Relaxed structures from a DFT study of interstitial H at the 90° Shockley partial in Ge (Fd-3m)

They can include metastable forms and reference structures, such as a clean host or a free molecule. Learned potentials proposed many of the starting structures, and made any amorphous part.

The defect in the dipole's cell (Ge576H, charge +1), relaxed in r2SCAN:
577
Lattice="19.6782 -19.7375 0.0104 21.9969 19.7375 -0.0297 0 0 16.0607" pbc="T T T"
Ge 20.507 -16.855 0.013
Ge 22.787 -16.017 0.013
Ge 15.738 -13.562 0.011
Ge 22.696 -13.56 0.01
Ge 18.056 -12.736 0.013
Ge 24.975 -12.694 0.008
Ge 11.007 -10.295 0.015
Ge 18.021 -10.269 0.01
Ge 24.947 -10.252 0.005
Ge 20.343 -9.452 0.009
Ge 20.369 -6.99 0.01
Ge 27.267 -6.998 -0.001
Ge 15.73 -6.16 0.003
Ge 22.693 -6.168 0.007
Ge 29.576 -6.202 0.021
Ge 8.613 -6.143 0.009
Ge 29.615 -3.756 0.049
Ge 15.831 -3.69 0.004
Ge 22.79 -3.708 0.009
Ge 3.831 -2.876 0.019
Ge 18.203 -2.88 0.005
Ge 25.122 -2.884 0.007
Ge 18.514 -0.428 0.012
Ge 1.131 0.416 0.028
Ge 20.847 0.419 -0.004
Ge 35.531 2.823 0.002
Ge 7.673 2.918 -0.005
Ge 21.145 2.871 0.004
Ge 14.356 3.019 0.018
Ge 30.617 3.582 0.038
Ge 23.491 3.706 0.005
Ge 37.834 3.71 -0.007
Ge 16.659 3.764 0.005
Ge 30.649 6.089 0.01
Ge 16.721 6.199 0.007
Ge 23.607 6.167 0.001
Ge 32.999 6.935 -0.013
Ge 19.025 7.006 0
Ge 25.948 6.979 0.004
Ge 25.982 9.447 -0.002
Ge 12.16 9.458 -0.013
Ge 19.049 9.453 0.001
Ge 14.462 10.248 0.023
Ge 21.351 10.282 -0.007
Ge 28.315 10.261 0.008
Ge 21.318 12.738 -0.011
Ge 28.291 12.739 -0.006
Ge 16.727 13.503 -0.017
Ge 23.621 13.565 -0.012
Ge 23.526 16.025 -0.015
Ge 18.905 16.833 -0.016
Ge 31.925 -2.998 0.141
Ge 3.497 -0.413 0.08
Ge 7.95 0.45 0.072
Ge 14.442 12.678 0.058
Ge 13.923 0.642 0.277
Ge 32.483 -0.66 0.667
Ge 11.603 0.65 1.306
Ge 34.796 -0.636 1.716
Ge 11.041 3.002 1.842
Ge 12.198 -6.082 1.943
Ge 12.232 -3.577 1.876
Ge 8.716 7.066 1.939
Ge 17.052 -16.852 2.019
Ge 19.345 -16.012 2.022
Ge 19.237 -13.556 2.017
Ge 26.124 -13.527 2
Ge 14.507 -12.794 2.017
Ge 21.539 -12.731 2.015
Ge 14.502 -10.297 2.01
Ge 21.502 -10.275 2.013
Ge 28.377 -10.251 1.984
Ge 16.841 -9.464 2.02
Ge 30.69 -9.498 2.003
Ge 9.839 -9.436 2.024
Ge 23.805 -9.441 2.014
Ge 30.685 -7.08 2.013
Ge 16.872 -6.984 2.023
Ge 23.83 -6.99 2.014
Ge 9.844 -6.926 2.012
Ge 19.217 -6.172 2.02
Ge 26.14 -6.174 2.007
Ge 5.035 -3.687 2.033
Ge 19.32 -3.705 2.025
Ge 26.227 -3.721 2.014
Ge 35.226 -3.024 2.004
Ge 21.668 -2.876 2.017
Ge 7.356 -2.826 2.043
Ge 14.677 -2.817 1.989
Ge 28.795 -0.459 1.996
Ge 21.937 -0.42 2.007
Ge 17.488 0.423 2.043
Ge 24.295 0.417 1.976
Ge 39.382 0.423 1.984
Ge 4.265 2.887 2.014
Ge 17.715 2.879 2.017
Ge 24.646 2.867 2.003
Ge 34.177 3.534 1.996
Ge 20.036 3.706 2.014
Ge 27.039 3.663 2.008
Ge 6.509 3.769 1.98
Ge 13.27 3.898 1.999
Ge 27.123 6.14 2.004
Ge 34.161 6.055 1.99
Ge 20.144 6.163 2.008
Ge 13.298 6.303 2.011
Ge 29.489 6.922 2.036
Ge 15.609 7.031 2.015
Ge 22.463 6.996 2.007
Ge 29.508 9.428 2.013
Ge 15.614 9.457 2.026
Ge 22.5 9.458 2.004
Ge 17.906 10.278 2.008
Ge 24.82 10.282 2.003
Ge 17.871 12.721 2.005
Ge 24.796 12.748 1.999
Ge 20.157 13.554 1.999
Ge 27.116 13.581 2.001
Ge 20.059 16.003 1.99
Ge 22.336 16.847 1.991
Ge 22.027 19.309 2
Ge 32.973 -6.288 2.098
Ge 28.537 -2.918 2.054
Ge 15.174 -0.385 2.088
Ge 4.67 0.435 2.087
Ge 31.715 2.764 2.11
Ge 32.961 -3.865 2.153
Ge 7.085 -0.355 2.197
Ge 31.096 0.356 2.394
Ge 11.739 -0.357 3.609
Ge 35.774 0.355 3.813
Ge 11.13 -2.765 3.91
Ge 38.185 -0.439 3.927
Ge 9.886 3.854 3.863
Ge 9.872 6.277 3.923
Ge 20.516 -16.85 4.03
Ge 22.794 -16.009 4.031
Ge 15.73 -13.582 4.018
Ge 22.692 -13.559 4.023
Ge 18.051 -12.749 4.022
Ge 24.979 -12.728 4.018
Ge 11.007 -10.302 4.026
Ge 18.022 -10.283 4.021
Ge 24.939 -10.285 4.017
Ge 20.344 -9.461 4.02
Ge 27.231 -9.468 3.999
Ge 13.335 -9.428 4.008
Ge 20.375 -6.999 4.021
Ge 27.233 -7.041 4.012
Ge 13.35 -6.923 3.986
Ge 29.542 -6.31 4.015
Ge 22.694 -6.168 4.02
Ge 8.683 -6.055 4.03
Ge 15.712 -6.131 4.029
Ge 29.572 -3.906 4.032
Ge 36.34 -3.775 4.038
Ge 22.796 -3.711 4.018
Ge 15.785 -3.649 4.037
Ge 8.67 -3.533 4.023
Ge 3.803 -2.887 4.03
Ge 18.179 -2.864 4.034
Ge 25.117 -2.885 4.015
Ge 3.479 -0.423 4.037
Ge 25.345 -0.428 3.998
Ge 1.154 0.426 4.01
Ge 20.857 0.419 4.05
Ge 27.659 0.385 3.969
Ge 28.162 2.817 4.043
Ge 35.493 2.825 3.974
Ge 14.291 2.909 3.983
Ge 21.158 2.873 4.02
Ge 7.62 3.017 4.015
Ge 16.604 3.709 4.02
Ge 23.506 3.704 4.011
Ge 37.815 3.687 3.986
Ge 16.699 6.161 4.02
Ge 23.618 6.171 4.01
Ge 33 6.926 4.009
Ge 19.007 6.982 4.014
Ge 25.962 6.988 4.008
Ge 12.159 7.071 4.016
Ge 19.038 9.433 4.01
Ge 12.154 9.489 4.022
Ge 26.001 9.466 4.006
Ge 14.468 10.24 4.039
Ge 21.34 10.27 4.012
Ge 28.34 10.297 4.011
Ge 21.309 12.727 4.007
Ge 28.338 12.793 4.003
Ge 16.722 13.52 4.021
Ge 23.611 13.554 4.004
Ge 23.507 16.011 3.998
Ge 18.906 16.846 3.994
Ge 18.489 -0.411 4.095
Ge 14.031 0.447 4.066
Ge 30.607 3.577 4.143
Ge 30.645 6.082 4.077
Ge 14.454 12.661 4.071
Ge 31.801 -3.008 4.17
Ge 8.049 0.629 4.301
Ge 31.24 -0.655 4.699
Ge 10.358 0.64 5.343
Ge 28.928 -0.645 5.765
Ge 34.911 -0.453 5.935
Ge 39.354 0.411 5.936
Ge 10.92 2.982 5.872
Ge 17.022 -16.863 6.028
Ge 19.324 -16.027 6.034
Ge 19.225 -13.567 6.034
Ge 26.123 -13.51 6.04
Ge 14.557 -12.739 6.025
Ge 21.53 -12.742 6.033
Ge 14.528 -10.261 6.013
Ge 21.492 -10.285 6.031
Ge 28.385 -10.259 6.002
Ge 23.796 -9.459 6.024
Ge 30.684 -9.464 6.038
Ge 9.838 -9.442 6.035
Ge 16.861 -9.446 6.026
Ge 16.89 -6.977 6.024
Ge 23.815 -7.011 6.027
Ge 30.681 -7.043 6.045
Ge 9.843 -6.937 6.033
Ge 19.232 -6.168 6.027
Ge 26.121 -6.206 6.02
Ge 12.191 -6.09 6.01
Ge 26.181 -3.77 6.024
Ge 5.018 -3.71 6.027
Ge 19.339 -3.706 6.027
Ge 12.219 -3.588 5.986
Ge 28.483 -3.022 6.009
Ge 21.686 -2.874 6.027
Ge 35.176 -2.922 6.021
Ge 7.319 -2.822 6.02
Ge 21.982 -0.422 6.042
Ge 24.317 0.425 6.026
Ge 4.271 2.9 6.028
Ge 17.7 2.873 6.032
Ge 24.632 2.878 6.026
Ge 13.23 3.743 6
Ge 20.031 3.7 6.023
Ge 27.004 3.69 6.026
Ge 34.32 3.668 6.018
Ge 6.521 3.793 6.043
Ge 34.234 6.145 6.01
Ge 13.265 6.189 6.008
Ge 20.14 6.161 6.022
Ge 27.109 6.16 6.024
Ge 8.732 7.046 5.957
Ge 15.574 6.984 6.027
Ge 22.464 6.986 6.018
Ge 29.463 6.968 6.048
Ge 15.597 9.422 6.04
Ge 22.499 9.448 6.017
Ge 29.498 9.455 6.027
Ge 17.897 10.245 6.018
Ge 24.82 10.269 6.015
Ge 17.874 12.687 6.012
Ge 24.791 12.735 6.01
Ge 20.152 13.555 6.011
Ge 27.109 13.561 6.01
Ge 20.064 16.013 6.004
Ge 22.344 16.852 6.005
Ge 22.042 19.319 5.979
Ge 32.981 -6.273 6.081
Ge 32.961 -3.852 6.125
Ge 14.63 -2.814 6.07
Ge 6.804 -0.384 6.129
Ge 4.503 0.433 6.067
Ge 17.311 0.43 6.101
Ge 31.997 2.805 6.126
Ge 14.886 -0.346 6.206
Ge 32.634 0.392 6.388
Ge 10.228 -0.389 7.621
Ge 10.851 -2.802 7.917
Ge 27.956 0.349 7.868
Ge 36.048 0.382 7.915
Ge 9.889 3.842 7.913
Ge 20.506 -16.854 8.044
Ge 22.787 -16.017 8.043
Ge 15.739 -13.562 8.04
Ge 22.696 -13.559 8.04
Ge 18.057 -12.735 8.043
Ge 24.975 -12.693 8.038
Ge 11.009 -10.292 8.044
Ge 18.023 -10.268 8.04
Ge 24.947 -10.251 8.035
Ge 13.346 -9.452 8.023
Ge 20.345 -9.45 8.039
Ge 27.249 -9.436 8.01
Ge 13.377 -6.964 8.001
Ge 20.374 -6.987 8.04
Ge 27.268 -6.996 8.026
Ge 15.731 -6.159 8.033
Ge 22.699 -6.164 8.036
Ge 29.576 -6.199 8.048
Ge 8.613 -6.143 8.039
Ge 36.334 -3.8 8
Ge 8.528 -3.667 8.029
Ge 15.831 -3.69 8.035
Ge 22.803 -3.702 8.039
Ge 3.831 -2.876 8.05
Ge 18.203 -2.879 8.034
Ge 25.135 -2.876 8.028
Ge 18.515 -0.427 8.043
Ge 25.523 -0.433 7.969
Ge 38.35 -0.437 7.98
Ge 20.847 0.42 8.022
Ge 28.211 2.818 7.989
Ge 35.533 2.821 8.024
Ge 7.672 2.918 8.026
Ge 21.148 2.872 8.034
Ge 14.354 3.02 8.048
Ge 23.494 3.705 8.032
Ge 37.834 3.71 8.021
Ge 16.657 3.764 8.036
Ge 30.652 6.098 8.037
Ge 16.72 6.2 8.037
Ge 23.607 6.166 8.031
Ge 9.864 6.263 7.967
Ge 33.002 6.94 8.015
Ge 12.162 7.038 8.011
Ge 19.024 7.007 8.03
Ge 25.949 6.978 8.032
Ge 25.982 9.447 8.028
Ge 12.158 9.459 8.019
Ge 19.048 9.454 8.031
Ge 14.463 10.242 8.047
Ge 21.351 10.282 8.023
Ge 28.316 10.261 8.038
Ge 21.318 12.739 8.019
Ge 28.291 12.74 8.025
Ge 16.726 13.503 8.01
Ge 23.621 13.566 8.018
Ge 23.526 16.026 8.015
Ge 18.903 16.834 8.009
Ge 29.613 -3.755 8.05
Ge 3.497 -0.413 8.111
Ge 1.132 0.417 8.058
Ge 7.95 0.45 8.102
Ge 30.622 3.598 8.052
Ge 14.444 12.67 8.071
Ge 31.923 -2.998 8.165
Ge 13.92 0.643 8.308
Ge 32.501 -0.655 8.644
Ge 11.601 0.65 9.337
Ge 34.793 -0.638 9.736
Ge 12.232 -3.577 9.906
Ge 11.041 3.002 9.873
Ge 17.051 -16.852 10.048
Ge 19.237 -13.555 10.047
Ge 26.124 -13.526 10.03
Ge 14.51 -12.791 10.046
Ge 21.54 -12.73 10.045
Ge 14.503 -10.295 10.039
Ge 21.504 -10.273 10.043
Ge 28.377 -10.25 10.014
Ge 16.842 -9.462 10.049
Ge 30.688 -9.494 10.036
Ge 23.808 -9.439 10.044
Ge 30.683 -7.074 10.043
Ge 23.834 -6.988 10.043
Ge 9.844 -6.926 10.042
Ge 19.219 -6.171 10.049
Ge 26.145 -6.171 10.036
Ge 12.198 -6.082 9.973
Ge 26.232 -3.718 10.038
Ge 35.235 -3.024 10.027
Ge 21.671 -2.875 10.041
Ge 14.676 -2.816 10.019
Ge 28.817 -0.461 10.013
Ge 21.953 -0.421 10.023
Ge 24.322 0.412 9.963
Ge 39.377 0.422 10.009
Ge 4.265 2.887 10.045
Ge 17.715 2.88 10.047
Ge 24.652 2.864 10.027
Ge 34.189 3.542 10.02
Ge 20.036 3.707 10.043
Ge 27.047 3.654 10.017
Ge 6.509 3.769 10.011
Ge 13.27 3.898 10.03
Ge 27.127 6.135 10.028
Ge 34.165 6.062 10.018
Ge 20.144 6.163 10.038
Ge 13.298 6.303 10.042
Ge 15.608 7.032 10.045
Ge 22.463 6.997 10.036
Ge 8.716 7.066 9.969
Ge 29.508 9.429 10.043
Ge 22.499 9.458 10.034
Ge 17.905 10.278 10.038
Ge 24.82 10.282 10.032
Ge 17.87 12.722 10.033
Ge 24.796 12.748 10.03
Ge 20.156 13.554 10.028
Ge 27.116 13.581 10.032
Ge 20.058 16.004 10.017
Ge 22.334 16.848 10.02
Ge 22.023 19.31 10.029
Ge 19.344 -16.012 10.053
Ge 9.84 -9.435 10.054
Ge 16.874 -6.983 10.053
Ge 32.981 -6.316 10.116
Ge 32.985 -3.902 10.143
Ge 5.035 -3.688 10.063
Ge 19.323 -3.704 10.053
Ge 28.548 -2.915 10.065
Ge 7.356 -2.826 10.073
Ge 15.173 -0.385 10.117
Ge 4.67 0.436 10.118
Ge 17.486 0.424 10.071
Ge 31.726 2.798 10.124
Ge 29.491 6.924 10.063
Ge 15.614 9.458 10.054
Ge 7.085 -0.355 10.227
Ge 31.127 0.388 10.343
Ge 11.739 -0.357 11.639
Ge 35.772 0.356 11.838
Ge 11.13 -2.765 11.941
Ge 27.63 0.42 11.944
Ge 9.886 3.854 11.893
Ge 15.729 -13.582 12.049
Ge 24.981 -12.724 12.048
Ge 24.943 -10.279 12.047
Ge 27.238 -9.46 12.03
Ge 13.336 -9.428 12.038
Ge 27.242 -7.029 12.042
Ge 13.35 -6.923 12.016
Ge 22.694 -6.17 12.048
Ge 22.793 -3.713 12.045
Ge 25.117 -2.887 12.039
Ge 25.318 -0.428 12.014
Ge 38.186 -0.44 11.954
Ge 1.152 0.427 12.039
Ge 35.492 2.825 12.003
Ge 14.291 2.908 12.013
Ge 21.158 2.872 12.046
Ge 7.62 3.017 12.045
Ge 23.506 3.703 12.034
Ge 37.815 3.687 12.016
Ge 23.618 6.17 12.037
Ge 9.873 6.277 11.953
Ge 33.002 6.926 12.039
Ge 19.007 6.983 12.044
Ge 25.963 6.984 12.033
Ge 12.16 7.071 12.046
Ge 19.038 9.434 12.041
Ge 26.001 9.463 12.034
Ge 21.34 10.27 12.042
Ge 28.34 10.296 12.042
Ge 21.308 12.727 12.037
Ge 28.338 12.793 12.034
Ge 23.61 13.554 12.034
Ge 23.506 16.011 12.028
Ge 18.908 16.846 12.023
Ge 20.516 -16.849 12.06
Ge 22.795 -16.007 12.062
Ge 22.694 -13.556 12.054
Ge 18.05 -12.75 12.053
Ge 11.007 -10.301 12.057
Ge 18.021 -10.283 12.051
Ge 20.343 -9.462 12.05
Ge 20.373 -7 12.05
Ge 29.554 -6.284 12.051
Ge 8.683 -6.055 12.06
Ge 15.712 -6.131 12.058
Ge 29.577 -3.865 12.056
Ge 36.343 -3.776 12.066
Ge 15.785 -3.649 12.066
Ge 8.67 -3.534 12.054
Ge 3.802 -2.887 12.06
Ge 18.18 -2.864 12.062
Ge 3.478 -0.423 12.066
Ge 18.491 -0.411 12.119
Ge 14.032 0.446 12.096
Ge 20.861 0.418 12.066
Ge 28.161 2.84 12.072
Ge 16.603 3.71 12.05
Ge 30.646 6.087 12.107
Ge 16.698 6.163 12.051
Ge 12.154 9.489 12.053
Ge 14.469 10.238 12.071
Ge 14.457 12.658 12.102
Ge 16.724 13.519 12.051
Ge 31.861 -3.073 12.178
Ge 30.611 3.58 12.166
Ge 8.049 0.629 12.331
Ge 31.649 -0.665 12.524
H 30.155 -0.535 13.443
Ge 10.358 0.64 13.374
Ge 28.539 -0.664 13.905
Ge 10.92 2.982 13.902
Ge 14.527 -10.263 14.044
Ge 28.386 -10.258 14.033
Ge 12.192 -6.091 14.04
Ge 12.219 -3.588 14.016
Ge 7.318 -2.822 14.05
Ge 34.948 -0.453 13.979
Ge 24.297 0.431 14.048
Ge 39.352 0.411 13.966
Ge 13.23 3.742 14.03
Ge 34.232 6.144 14.043
Ge 13.267 6.188 14.038
Ge 8.733 7.046 13.988
Ge 22.465 6.985 14.047
Ge 22.499 9.447 14.046
Ge 17.897 10.245 14.05
Ge 24.82 10.267 14.044
Ge 17.874 12.687 14.044
Ge 24.79 12.734 14.039
Ge 20.152 13.555 14.042
Ge 27.108 13.561 14.041
Ge 20.063 16.013 14.036
Ge 22.343 16.852 14.036
Ge 22.041 19.319 14.008
Ge 17.02 -16.863 14.059
Ge 19.323 -16.028 14.065
Ge 19.224 -13.568 14.064
Ge 26.124 -13.51 14.07
Ge 14.556 -12.741 14.056
Ge 21.529 -12.744 14.063
Ge 21.489 -10.288 14.062
Ge 23.793 -9.465 14.054
Ge 30.685 -9.462 14.067
Ge 9.838 -9.443 14.066
Ge 16.86 -9.448 14.056
Ge 16.888 -6.978 14.054
Ge 23.805 -7.019 14.058
Ge 30.684 -7.04 14.078
Ge 9.843 -6.937 14.064
Ge 32.988 -6.283 14.119
Ge 19.23 -6.169 14.056
Ge 26.112 -6.223 14.052
Ge 26.15 -3.79 14.056
Ge 5.017 -3.71 14.057
Ge 19.336 -3.708 14.056
Ge 28.466 -3.073 14.063
Ge 21.683 -2.876 14.056
Ge 35.19 -2.925 14.057
Ge 14.631 -2.815 14.1
Ge 21.968 -0.423 14.066
Ge 4.502 0.433 14.097
Ge 17.315 0.429 14.129
Ge 4.271 2.901 14.058
Ge 17.701 2.872 14.061
Ge 24.622 2.882 14.055
Ge 20.032 3.698 14.052
Ge 26.993 3.696 14.057
Ge 34.32 3.666 14.051
Ge 6.521 3.793 14.074
Ge 20.141 6.16 14.051
Ge 27.107 6.165 14.053
Ge 15.574 6.986 14.06
Ge 29.464 6.964 14.081
Ge 15.597 9.425 14.075
Ge 29.498 9.453 14.058
Ge 32.98 -3.864 14.175
Ge 6.804 -0.384 14.159
Ge 14.889 -0.347 14.235
Ge 31.987 2.812 14.156
Ge 32.678 0.415 14.467
Ge 10.228 -0.389 15.651
Ge 10.851 -2.802 15.947
Ge 9.889 3.842 15.943
Ge 27.249 -9.437 16.041
Ge 13.376 -6.966 16.031
Ge 36.336 -3.8 16.042
Ge 25.434 -0.432 16.024
Ge 38.36 -0.437 16.016
Ge 27.825 0.395 16.004
Ge 36.061 0.387 15.967
Ge 28.188 2.845 16.033
Ge 9.865 6.264 15.997
Ge 12.164 7.037 16.04
Ge 13.345 -9.455 16.054
Ge 8.528 -3.667 16.059
